Relaxed structures from a DFT study of one Zn atom on free-standing monolayer 1H-WSe2 with one W vacancy

They can include metastable forms and reference structures, such as a clean host or a free molecule. Learned potentials proposed many of the starting structures, and made any amorphous part.

A slab (Se54W26Zn), relaxed in r2SCAN+rVV10:
81
Lattice="14.8463 8.5715 0 -14.8463 8.5715 0 0 0 17" pbc="T T F"
Se -3.295 1.903 6.846
Se -0.019 2.029 6.838
Se 4.933 4.746 6.83
Se -4.944 4.764 6.83
Se -1.667 4.832 6.815
Se 1.65 4.834 6.809
Se 8.229 4.751 6.839
Se -9.835 7.584 6.809
Se -6.588 7.616 6.834
Se -3.306 7.643 6.827
Se -0.005 7.649 6.835
Se 3.301 7.63 6.834
Se 6.59 7.604 6.83
Se 9.862 7.602 6.819
Se 13.149 7.591 6.841
Se -8.269 10.471 6.83
Se -4.966 10.477 6.83
Se -1.658 10.487 6.832
Se 1.653 10.48 6.83
Se 4.966 10.458 6.827
Se 8.253 10.464 6.832
Se -3.332 13.311 6.819
Se 0 13.339 6.847
Se 3.351 13.284 6.815
Se 6.622 13.314 6.835
Se 1.748 16.112 6.839
Se 3.237 1.869 6.874
Zn 0.031 0.018 8.499
W 4.93 2.846 8.5
W -4.953 2.859 8.5
W -1.694 2.97 8.499
W 1.61 2.988 8.5
W -6.584 5.709 8.5
W -3.309 5.749 8.5
W -0.002 5.748 8.5
W 3.298 5.725 8.5
W 6.576 5.704 8.5
W 9.884 5.707 8.5
W -11.454 8.472 8.5
W -8.239 8.565 8.5
W -4.95 8.581 8.5
W -1.661 8.59 8.5
W 1.652 8.586 8.5
W 4.956 8.566 8.5
W 8.233 8.556 8.5
W 11.473 8.552 8.499
W -6.619 11.415 8.5
W -3.32 11.425 8.5
W -0.001 11.425 8.5
W 3.324 11.403 8.5
W 6.609 11.41 8.5
W -1.704 14.232 8.499
W 1.726 14.192 8.5
W 4.976 14.268 8.5
Se 3.237 1.869 10.127
Se -3.295 1.903 10.152
Se -0.019 2.029 10.16
Se 4.933 4.747 10.17
Se -4.944 4.763 10.169
Se -1.667 4.832 10.184
Se 1.65 4.834 10.191
Se 8.229 4.751 10.161
Se -9.834 7.584 10.191
Se -6.588 7.616 10.166
Se -3.306 7.643 10.172
Se -0.005 7.649 10.165
Se 3.301 7.63 10.166
Se 6.59 7.604 10.17
Se 9.862 7.603 10.18
Se 13.151 7.593 10.155
Se -8.269 10.471 10.17
Se -4.966 10.477 10.17
Se -1.658 10.487 10.168
Se 1.653 10.48 10.169
Se 4.966 10.459 10.172
Se 8.253 10.464 10.168
Se -3.331 13.312 10.181
Se 0 13.339 10.153
Se 3.351 13.284 10.184
Se 6.622 13.314 10.165
Se 1.748 16.112 10.161

A slab (Se54W26Zn), relaxed in r2SCAN+rVV10:
81
Lattice="14.8463 8.5715 0 -14.8463 8.5715 0 0 0 17" pbc="T T F"
Se 0.016 2.008 6.837
Se -4.935 4.724 6.83
Se 4.942 4.742 6.829
Se -1.653 4.812 6.809
Se 1.664 4.81 6.814
Se -9.864 7.58 6.817
Se -6.592 7.582 6.829
Se -3.304 7.608 6.834
Se 0.002 7.627 6.834
Se 3.304 7.621 6.827
Se 6.586 7.594 6.834
Se 9.833 7.562 6.809
Se -8.256 10.442 6.83
Se -4.968 10.436 6.827
Se 8.268 10.448 6.83
Se -11.554 10.453 6.844
Se -1.656 10.457 6.83
Se 1.655 10.464 6.831
Se 4.964 10.454 6.829
Se -6.624 13.292 6.834
Se -3.354 13.261 6.815
Se -0.003 13.316 6.845
Se 3.329 13.288 6.817
Se 6.615 13.3 6.838
Se -1.75 16.09 6.839
Se 1.696 16.14 6.838
Se 11.607 10.418 6.874
W 1.691 2.948 8.498
W -1.613 2.965 8.5
W -6.578 5.681 8.499
W -3.301 5.704 8.5
W -0.001 5.725 8.499
W 3.306 5.726 8.499
W 6.582 5.687 8.499
W 11.452 8.449 8.501
W -11.476 8.529 8.496
W -8.236 8.533 8.498
W -4.959 8.544 8.499
W 8.237 8.543 8.5
W -1.654 8.564 8.499
W 1.659 8.568 8.499
W 4.948 8.558 8.499
Zn 14.814 8.567 8.492
W -9.896 11.409 8.498
W -6.612 11.387 8.499
W -3.326 11.381 8.499
W -0.002 11.402 8.499
W 3.318 11.402 8.499
W 6.617 11.392 8.499
W 9.914 11.396 8.5
W -4.979 14.245 8.5
W -1.728 14.169 8.499
W 1.701 14.209 8.497
W 4.959 14.256 8.498
Se 11.607 10.418 10.127
Se 0.016 2.007 10.159
Se -4.936 4.725 10.169
Se 4.941 4.741 10.168
Se -1.653 4.812 10.19
Se 1.664 4.809 10.183
Se -9.866 7.58 10.178
Se -6.593 7.582 10.169
Se -3.304 7.608 10.165
Se 0.003 7.627 10.164
Se 3.304 7.62 10.172
Se 6.586 7.594 10.165
Se 9.832 7.561 10.191
Se -8.256 10.442 10.167
Se -4.969 10.436 10.172
Se 8.267 10.449 10.169
Se -11.555 10.451 10.15
Se -1.655 10.457 10.169
Se 1.655 10.465 10.167
Se 4.964 10.454 10.169
Se -6.625 13.292 10.165
Se -3.354 13.261 10.184
Se -0.002 13.316 10.152
Se 3.328 13.29 10.179
Se 6.614 13.301 10.16
Se -1.75 16.09 10.16
Se 1.691 16.143 10.151

A slab (Se54W26Zn), relaxed in r2SCAN+rVV10:
81
Lattice="14.8463 8.5715 0 -14.8463 8.5715 0 0 0 17" pbc="T T F"
Se 3.293 1.902 6.849
Se -8.22 4.749 6.836
Se 8.218 4.749 6.837
Se -4.936 4.761 6.834
Se -1.653 4.797 6.823
Se 1.651 4.798 6.823
Se 4.934 4.762 6.834
Se -13.076 7.568 6.833
Se -9.828 7.597 6.815
Se -6.575 7.611 6.829
Se -3.291 7.631 6.832
Se -0.001 7.638 6.841
Se 3.29 7.632 6.832
Se 6.574 7.611 6.829
Se 9.829 7.598 6.819
Se 13.081 7.571 6.844
Se -8.25 10.47 6.832
Se -4.958 10.467 6.836
Se -1.646 10.495 6.831
Se 1.643 10.495 6.831
Se 4.956 10.467 6.836
Se 8.249 10.47 6.833
Se -3.363 13.295 6.81
Se 3.362 13.293 6.807
Se 0 1.952 6.853
Se 11.552 10.472 6.852
Se -0.002 13.403 6.872
W -1.67 2.929 8.507
W 1.668 2.93 8.505
W 4.951 2.858 8.502
W -9.869 5.698 8.5
W -6.578 5.713 8.502
W -3.293 5.733 8.502
W -0.001 5.728 8.503
W 3.292 5.733 8.502
W 6.576 5.713 8.502
W 9.867 5.697 8.502
W -11.428 8.551 8.498
W -8.215 8.561 8.501
W -4.941 8.566 8.502
W -1.653 8.595 8.502
W 1.651 8.594 8.502
W 4.939 8.566 8.502
W 8.212 8.561 8.502
W 11.428 8.552 8.504
W -6.611 11.417 8.502
W -3.31 11.422 8.501
W -0.002 11.448 8.5
W 3.308 11.423 8.501
W 6.609 11.417 8.502
W 9.893 11.429 8.503
W -1.784 14.253 8.5
W 1.782 14.252 8.495
Zn 0 17.107 8.508
Se 0 13.405 10.125
Se -0.001 1.964 10.167
Se -8.221 4.75 10.166
Se 8.219 4.749 10.167
Se -4.937 4.762 10.171
Se -1.654 4.801 10.185
Se 1.653 4.801 10.185
Se 4.935 4.761 10.17
Se -13.085 7.574 10.155
Se -9.831 7.597 10.184
Se -6.576 7.612 10.174
Se -3.291 7.633 10.172
Se -0.001 7.64 10.163
Se 3.289 7.633 10.172
Se 6.573 7.611 10.175
Se 9.827 7.597 10.186
Se 13.079 7.571 10.164
Se -11.552 10.47 10.155
Se -8.25 10.469 10.171
Se -4.958 10.467 10.167
Se -1.645 10.496 10.171
Se 1.643 10.497 10.17
Se 4.955 10.468 10.167
Se 8.247 10.469 10.172
Se 11.549 10.472 10.158
Se -3.361 13.295 10.193
Se 3.359 13.297 10.19
